Relaxed point defects in ScCoAlO4 (P2/m)

Each is one defect in a periodic cell, named by the atoms that it adds and removes. Nearby atoms may have rearranged, and its site needn't be the most stable one. Unless it was free, the lattice is the bulk crystal's, which may come from another functional.

One O vacancy (Al16Co16O63Sc16), relaxed in r2SCAN+U:
111
Lattice="-3.6954 -6.445 -8.243 -7.3908 0 -16.4861 7.6787 0 -8.3726" pbc="T T T"
Al -2.53 -4.833 -30.372
O -3.304 -6.374 -29.937
O -5.474 -6.442 -27.946
Co -3.365 -6.215 -27.69
O -0.693 -1.641 -25.96
O -6.345 -4.833 -25.897
O -0.641 -4.833 -25.915
O -3.566 -3.201 -25.762
Sc -2.569 -4.833 -24.893
Sc -5.416 -6.443 -24.783
Sc 0.27 -6.444 -24.815
Sc 0.271 -3.223 -24.815
O -1.609 -6.434 -23.903
O -1.609 -3.233 -23.903
O -7.303 -6.41 -23.827
O -4.463 -4.833 -23.71
Co -7.358 -6.394 -21.863
Co -1.64 -6.439 -21.946
Al 1.202 -4.833 -21.875
Co -7.358 -3.273 -21.863
Co -1.64 -3.228 -21.946
Al 1.199 -1.578 -21.876
Co -1.623 -0.003 -21.942
Al -4.484 -4.833 -21.832
Al -4.481 -1.619 -21.821
O -5.336 -6.438 -21.668
O -5.336 -3.229 -21.668
O 0.376 -3.203 -21.732
O -2.7 -1.61 -21.556
O -2.71 -4.833 -21.526
O -8.551 -4.833 -21.396
O 1.222 -4.833 -19.884
O 1.224 -1.545 -19.876
O -4.447 -4.833 -19.793
O -4.425 -1.626 -19.815
O -1.822 -3.218 -19.675
O -7.527 -6.415 -19.633
O -7.527 -3.252 -19.633
Al -2.665 -4.833 -19.521
Co 0.193 -3.186 -19.459
Al -2.64 -1.594 -19.516
Co -5.518 -6.443 -19.386
Al -8.464 -4.833 -19.416
Co -5.518 -3.224 -19.386
O 2.982 -4.833 -17.738
O 3.002 -1.581 -17.716
O -2.675 -4.833 -17.641
O -2.676 -1.597 -17.633
O 0.147 -6.443 -17.5
O 0.147 -3.224 -17.499
O -5.532 -0.024 -17.481
O 0.13 -0.021 -17.519
O -5.556 -3.211 -17.424
Sc 1.116 -4.833 -16.559
Sc -1.727 -3.219 -16.566
Sc 1.114 -1.609 -16.568
Sc -4.567 -4.833 -16.528
Sc -4.571 -1.604 -16.496
O 2.13 -3.22 -15.667
O -3.586 -6.444 -15.594
O -3.586 -3.223 -15.594
O -0.786 -4.833 -15.462
O -0.783 -1.612 -15.457
O -6.453 -4.833 -15.375
O -6.483 -1.568 -15.388
Co 2.072 -3.219 -13.699
Al -0.781 -4.833 -13.587
Co -3.636 -3.214 -13.64
Al -0.786 -1.603 -13.578
Al 4.894 -1.644 -13.633
O 4.087 -3.293 -13.451
O 4.072 -0.019 -13.489
O -1.625 -3.222 -13.41
O 0.996 -4.833 -13.323
O 0.996 -1.612 -13.313
O -4.692 -4.833 -13.219
O -4.699 -1.597 -13.24
O -0.717 -4.833 -11.558
O 4.919 -1.677 -11.633
O -0.729 -1.596 -11.572
O 1.917 -3.225 -11.46
O -3.838 -3.206 -11.359
O 1.874 -0.004 -11.432
Al 1.078 -4.833 -11.298
Al 1.056 -1.628 -11.273
Al -4.674 -4.833 -11.234
Co 4.025 -3.452 -11.204
Co -1.801 -3.213 -11.189
Al -4.674 -1.58 -11.221
Co 3.888 -0.036 -11.216
O 1.019 -1.625 -9.39
O -1.837 -3.197 -9.238
O -1.86 -0.011 -9.181
Sc -0.846 -4.833 -8.379
Sc -3.734 -3.205 -8.356
Sc 1.975 -3.224 -8.297
Sc -0.875 -1.618 -8.253
Sc 4.809 -1.613 -8.325
Sc 1.969 -0.003 -8.323
O 5.826 -0.002 -7.424
O -2.777 -4.833 -7.283
O 0.088 -3.257 -7.341
O 2.912 -1.61 -7.214
O -2.788 -1.654 -7.145
Co 0.059 -0.008 -5.397
O 2.071 0 -5.167
O -1.004 -1.624 -4.997
O -0.142 -0.016 -3.116
Al -0.979 -1.642 -2.978
Co 1.894 -0.009 -2.946
Sc -0.038 -0.017 -0.112
